Relaxed crystal structures

BaCeAs2 (P63/mmc), relaxed in r2SCAN+rVV10:
{"group": "P6_3/mmc", "cell": {"a": 4.354, "c": 14.862}, "sites": [["Ba", "2c", "1/3", "2/3", 0.25], ["Ce", "2a", 0, 0, 0], ["As", "4f", "1/3", "2/3", 0.6034]]}

BaPdAs2 (Cmcm), relaxed in r2SCAN+rVV10:
{"group": "Cmcm", "cell": {"a": 5.388, "b": 12.518, "c": 6.208}, "sites": [["Ba", "4c", 0, 0.3506, 0.25], ["Pd", "4a", 0, 0, 0], ["As", "8g", 0.2688, 0.106, 0.25]]}

BaGeAs2 (I-42d), relaxed in r2SCAN+rVV10:
{"group": "I-42d", "cell": {"a": 7.458, "c": 8.035}, "sites": [["Ge", "4a", 0, 0, 0], ["Ba", "4b", 0, 0, 0.5], ["As", "8d", 0.1596, 0.25, 0.125]]}

BaSrAs2 (P-62m), relaxed in r2SCAN+rVV10:
{"group": "P-62m", "cell": {"a": 8.444, "c": 6.441}, "sites": [["Sr", "3f", 0.3097, 0, 0], ["Ba", "3g", 0.6406, 0, 0.5], ["As", "2e", 0, 0, 0.3024], ["As", "4h", "1/3", "2/3", 0.1948]]}

RbNaAs2 (C2221), relaxed in r2SCAN+rVV10:
{"group": "C222_1", "cell": {"a": 6.277, "b": 12.711, "c": 6.076}, "sites": [["Rb", "4b", 0, 0.2396, 0.25], ["Na", "4a", 0.6788, 0, 0], ["As", "4a", 0.2151, 0, 0], ["As", "4b", 0, 0.8891, 0.25]]}

CsNaAs2 (C2221), relaxed in r2SCAN+rVV10:
{"group": "C222_1", "cell": {"a": 6.328, "b": 13.431, "c": 6.11}, "sites": [["Cs", "4b", 0, 0.242, 0.25], ["Na", "4a", 0.6785, 0, 0], ["As", "4a", 0.2147, 0, 0], ["As", "4b", 0, 0.8968, 0.25]]}

BaCaAs2 (P-62m), relaxed in r2SCAN+rVV10:
{"group": "P-62m", "cell": {"a": 8.215, "c": 6.363}, "sites": [["Ca", "3f", 0.3143, 0, 0], ["Ba", "3g", 0.6403, 0, 0.5], ["As", "2e", 0, 0, 0.2919], ["As", "4h", "1/3", "2/3", 0.1932]]}

RbTaAs2 (I-42d), relaxed in r2SCAN:
{"group": "I-42d", "cell": {"a": 7.332, "c": 10.606}, "sites": [["Ta", "4a", 0, 0, 0], ["Rb", "4b", 0, 0, 0.5], ["As", "8d", 0.1235, 0.25, 0.125]]}

RaSrAs2 (P-62m), relaxed in r2SCAN+rVV10:
{"group": "P-62m", "cell": {"a": 8.54, "c": 6.598}, "sites": [["Sr", "3f", 0.3097, 0, 0], ["Ra", "3g", 0.6369, 0, 0.5], ["As", "2e", 0, 0, 0.303], ["As", "4h", "1/3", "2/3", 0.1886]]}

KLiAs2 (C2221), relaxed in r2SCAN+rVV10:
{"group": "C222_1", "cell": {"a": 5.737, "b": 12.319, "c": 5.775}, "sites": [["K", "4b", 0, 0.2401, 0.25], ["Li", "4a", 0.7092, 0, 0], ["As", "4a", 0.2454, 0, 0], ["As", "4b", 0, 0.8861, 0.25]]}

RaSrAs2 (P-6m2), relaxed in r2SCAN+rVV10:
{"group": "P-6m2", "cell": {"a": 4.984, "c": 6.509}, "sites": [["Sr", "1c", "1/3", "2/3", 0], ["Ra", "1f", "2/3", "1/3", 0.5], ["As", "2g", 0, 0, 0.1965]]}

RaSrAs2 (P63/mmc), relaxed in r2SCAN+rVV10:
{"group": "P6_3/mmc", "cell": {"a": 4.998, "c": 12.988}, "sites": [["Ra", "2a", 0, 0, 0], ["Sr", "2d", "1/3", "2/3", 0.75], ["As", "4f", "1/3", "2/3", 0.1517]]}
